Relaxed structures: Fm-3m Al(111) on Fm-3m PbPo(100)

10 cells of Al(111) on 3 of PbPo(100), with [1-21] along [011]; the film is strained by +0.1% and −3.7% in the plane and +1.7% along its normal. The learned potential PET-MAD placed the film on the substrate, for up to three pairs of terminations. DFT then relaxed up to 6 Å on each side of the interface, with the rest of the substrate held and the rest of the film rigid, and the same atoms of each slab alone.

The interface (Al60Pb21Po21), relaxed in r2SCAN+rVV10:
102
Lattice="4.6911 0 0 0 14.0734 0 0 0 48" pbc="T T F"
Po 2.334 2.355 6.744
Po 2.334 7.046 6.744
Po 2.334 11.737 6.744
Pb 4.669 0.018 6.951
Pb 4.669 4.709 6.951
Pb 4.669 9.4 6.951
Pb 2.337 2.351 9.933
Pb 2.337 7.042 9.933
Pb 2.337 11.733 9.933
Po 4.678 0.005 10.039
Po 4.678 4.696 10.039
Po 4.678 9.387 10.039
Pb 0 0 13.406
Po 2.346 2.346 13.406
Pb 0 4.691 13.406
Po 2.346 7.037 13.406
Pb 0 9.382 13.406
Po 2.346 11.728 13.406
Po 0 0 16.723
Pb 2.346 2.346 16.723
Po 0 4.691 16.723
Pb 2.346 7.037 16.723
Po 0 9.382 16.723
Pb 2.346 11.728 16.723
Pb 0 0 20.041
Po 2.346 2.346 20.041
Pb 0 4.691 20.041
Po 2.346 7.037 20.041
Pb 0 9.382 20.041
Po 2.346 11.728 20.041
Pb 2.288 2.324 23.319
Po 4.659 4.677 23.324
Pb 2.283 7.02 23.268
Pb 2.282 11.699 23.26
Po 4.659 14.059 23.33
Po 4.658 9.367 23.369
Po 2.365 2.335 26.642
Pb 0.058 4.684 26.607
Po 2.358 6.997 26.584
Po 2.355 11.733 26.57
Pb 0.06 14.04 26.622
Pb 0.087 9.37 26.737
Al 2.046 6.459 29.512
Al 2.041 12.084 29.504
Al 2.051 0.833 29.642
Al 2.053 3.633 29.608
Al 4.397 2.235 29.743
Al 4.391 5.04 29.661
Al 4.388 7.855 29.717
Al 2.049 9.27 29.712
Al 4.384 10.684 29.704
Al 4.388 13.503 29.665
Al 3.616 0.821 32.018
Al 1.28 2.237 32.013
Al 3.615 3.648 32.013
Al 1.277 5.052 31.969
Al 3.606 6.448 31.998
Al 1.273 7.848 32.003
Al 3.618 9.271 32.029
Al 1.272 10.692 31.997
Al 3.603 12.091 31.996
Al 1.275 13.487 31.974
Al 0.497 0.827 34.332
Al 2.842 2.234 34.332
Al 0.497 3.642 34.332
Al 2.842 5.049 34.332
Al 0.497 6.456 34.332
Al 2.842 7.864 34.332
Al 0.497 9.271 34.332
Al 2.842 10.678 34.332
Al 0.497 12.086 34.332
Al 2.842 13.493 34.332
Al 2.06 0.827 36.667
Al 4.406 2.234 36.667
Al 2.06 3.642 36.667
Al 4.406 5.049 36.667
Al 2.06 6.456 36.667
Al 4.406 7.864 36.667
Al 2.06 9.271 36.667
Al 4.406 10.678 36.667
Al 2.06 12.086 36.667
Al 4.406 13.493 36.667
Al 3.657 0.823 38.998
Al 1.312 2.23 38.998
Al 3.657 3.637 38.998
Al 1.312 5.045 38.998
Al 3.657 6.452 38.998
Al 1.312 7.859 38.998
Al 3.657 9.267 38.998
Al 1.312 10.674 38.998
Al 3.657 12.081 38.998
Al 1.312 13.489 38.998
Al 0.546 0.816 41.346
Al 2.892 2.223 41.346
Al 0.546 3.63 41.346
Al 2.892 5.038 41.346
Al 0.546 6.445 41.346
Al 2.892 7.852 41.346
Al 0.546 9.26 41.346
Al 2.892 10.667 41.346
Al 0.546 12.074 41.346
Al 2.892 13.482 41.346

The strained slab of Fm-3m Al(111) alone (Al60), relaxed in r2SCAN+rVV10:
60
Lattice="4.6911 0 0 0 14.0734 0 0 0 25.6" pbc="T T F"
Al 1.991 0.828 6.954
Al 4.337 2.236 6.954
Al 1.991 3.643 6.954
Al 4.337 5.05 6.954
Al 1.991 6.458 6.954
Al 4.337 7.865 6.954
Al 1.991 9.272 6.954
Al 4.337 10.68 6.954
Al 1.991 12.087 6.954
Al 4.337 13.494 6.954
Al 3.575 0.825 9.301
Al 1.229 2.232 9.301
Al 3.575 3.639 9.301
Al 1.229 5.047 9.301
Al 3.575 6.454 9.301
Al 1.229 7.861 9.301
Al 3.575 9.269 9.301
Al 1.229 10.676 9.301
Al 3.575 12.083 9.301
Al 1.229 13.491 9.301
Al 0.473 0.825 11.632
Al 2.819 2.232 11.632
Al 0.473 3.64 11.632
Al 2.819 5.047 11.632
Al 0.473 6.454 11.632
Al 2.819 7.862 11.632
Al 0.473 9.269 11.632
Al 2.819 10.676 11.632
Al 0.473 12.084 11.632
Al 2.819 13.491 11.632
Al 2.037 0.825 13.967
Al 4.383 2.232 13.967
Al 2.037 3.64 13.967
Al 4.383 5.047 13.967
Al 2.037 6.454 13.967
Al 4.383 7.862 13.967
Al 2.037 9.269 13.967
Al 4.383 10.676 13.967
Al 2.037 12.084 13.967
Al 4.383 13.491 13.967
Al 3.634 0.821 16.299
Al 1.288 2.228 16.299
Al 3.634 3.636 16.299
Al 1.288 5.043 16.299
Al 3.634 6.45 16.299
Al 1.288 7.858 16.299
Al 3.634 9.265 16.299
Al 1.288 10.672 16.299
Al 3.634 12.08 16.299
Al 1.288 13.487 16.299
Al 0.523 0.814 18.646
Al 2.869 2.221 18.646
Al 0.523 3.629 18.646
Al 2.869 5.036 18.646
Al 0.523 6.443 18.646
Al 2.869 7.851 18.646
Al 0.523 9.258 18.646
Al 2.869 10.665 18.646
Al 0.523 12.073 18.646
Al 2.869 13.48 18.646
